Relaxed structures from a DFT study of Si3Ge (P-4m2) with Sn on 3.12% of the Ge sites (3.8×10²⁰ cm⁻³); ordered alloy, periodic array of neutral dopants, at the undoped r2SCAN lattice

They can include metastable forms, forms that only their symmetry keeps from distorting, and reference structures, such as a clean host or a free molecule. Many lattices were held, and may come from another functional.

A doped cell (31 Ge, 96 Si and 1 Sn atoms), relaxed in r2SCAN on the undoped crystal's lattice:
128
Lattice="7.7711 7.7711 10.9852 7.7711 -7.7711 -10.9852 -7.7711 7.7711 -10.9852" pbc="T T T"
Si 1.957 -1.959 -19.2
Si 1.942 0 -17.876
Ge 0 0 -16.474
Ge 3.885 0 -16.474
Si 3.885 -1.943 -15.073
Si 0 1.945 -15.075
Si 3.885 1.943 -15.073
Si -1.942 1.944 -13.731
Si 1.942 1.944 -13.731
Si 5.827 -3.887 -12.386
Si 1.942 0 -12.389
Si 5.829 0 -12.39
Si -1.941 3.886 -12.387
Si 1.941 3.886 -12.387
Si 5.827 3.887 -12.386
Ge 3.884 -3.884 -10.985
Ge 0 0 -10.985
Ge 3.886 0 -10.989
Ge -3.884 3.884 -10.985
Ge 0 3.886 -10.982
Ge 3.884 3.884 -10.985
Si 3.886 -1.941 -9.583
Si 7.771 -1.927 -9.582
Si 0 1.942 -9.581
Si 3.886 1.941 -9.583
Si 7.771 1.927 -9.582
Si -3.887 5.827 -9.584
Si 0 5.829 -9.581
Si 3.887 5.827 -9.584
Si 7.771 -5.724 -9.504
Si 7.771 5.724 -9.504
Si 5.814 -5.812 -8.215
Si 9.728 -5.812 -8.215
Si 1.944 -1.942 -8.24
Si 5.827 -1.941 -8.238
Si 1.944 1.942 -8.24
Si 5.827 1.941 -8.238
Si -1.944 5.829 -8.239
Si 1.944 5.829 -8.239
Si 5.814 5.812 -8.215
Si 5.82 -3.877 -6.884
Si 9.723 -3.877 -6.884
Si 1.945 0 -6.895
Si 5.828 0 -6.895
Si 9.715 0 -6.895
Si -1.943 3.885 -6.897
Si 1.943 3.885 -6.897
Si 5.82 3.877 -6.884
Si 9.723 3.877 -6.884
Si -1.944 7.771 -6.894
Si 1.944 7.771 -6.894
Si 5.829 7.771 -6.891
Ge 7.771 -3.885 -5.493
Ge 0 0 -5.496
Ge 3.886 0 -5.492
Ge 7.771 0 -5.493
Ge -3.884 3.887 -5.493
Ge 0 3.885 -5.497
Ge 3.884 3.887 -5.493
Ge 7.771 3.885 -5.493
Ge 0 7.771 -5.493
Ge 3.886 7.771 -5.489
Ge -3.884 11.655 -5.493
Ge 3.884 11.655 -5.493
Si 3.894 -1.952 -4.101
Si 11.648 -1.952 -4.101
Si 7.771 -1.944 -4.09
Si 0 1.942 -4.094
Si 7.771 1.944 -4.09
Si 3.894 1.952 -4.101
Si 11.648 1.952 -4.101
Si 0 5.827 -4.091
Si 3.886 5.828 -4.088
Si 7.771 5.827 -4.09
Si 0 9.715 -4.091
Si 3.886 9.715 -4.088
Si 1.959 -1.957 -2.77
Si -1.959 1.957 -2.77
Si 1.959 1.957 -2.77
Si 5.83 -1.944 -2.747
Si 9.712 -1.944 -2.747
Si 5.83 1.944 -2.747
Si 9.712 1.944 -2.747
Si -1.942 5.827 -2.746
Si 1.942 5.827 -2.746
Si 5.829 5.827 -2.746
Si 9.713 5.827 -2.746
Si -1.942 9.715 -2.746
Si 1.942 9.715 -2.746
Si 2.047 0 -1.481
Si 13.495 0 -1.481
Si 5.844 0 -1.403
Si 9.698 0 -1.403
Si 1.944 3.884 -1.401
Si 5.83 3.885 -1.402
Si 9.712 3.885 -1.402
Si 1.942 7.771 -1.405
Si 5.829 7.771 -1.404
Si 1.944 11.658 -1.401
Sn 0 0 0
Ge 3.915 0 -0.002
Ge 7.771 0 0.002
Ge 11.627 0 -0.002
Ge 0 3.915 0.002
Ge 3.887 3.887 0
Ge 7.771 3.885 0.004
Ge 0 7.771 -0.002
Ge 3.885 7.771 -0.004
Ge 0 11.627 0.002
Si 3.884 1.944 1.401
Si 7.771 1.942 1.405
Si 11.658 1.944 1.401
Si 3.885 5.83 1.402
Si 7.771 5.829 1.404
Si 3.885 9.712 1.402
Si 5.827 1.942 2.746
Si 9.715 1.942 2.746
Si 1.944 5.83 2.747
Si 5.827 5.829 2.746
Si 1.944 9.712 2.747
Si 5.827 9.713 2.746
Si 5.828 3.886 4.088
Si 9.715 3.886 4.088
Si 5.827 7.771 4.09
Ge 7.771 3.886 5.489
Ge 3.885 7.771 5.493
Si 7.771 5.829 6.891
Si 5.812 5.814 8.215
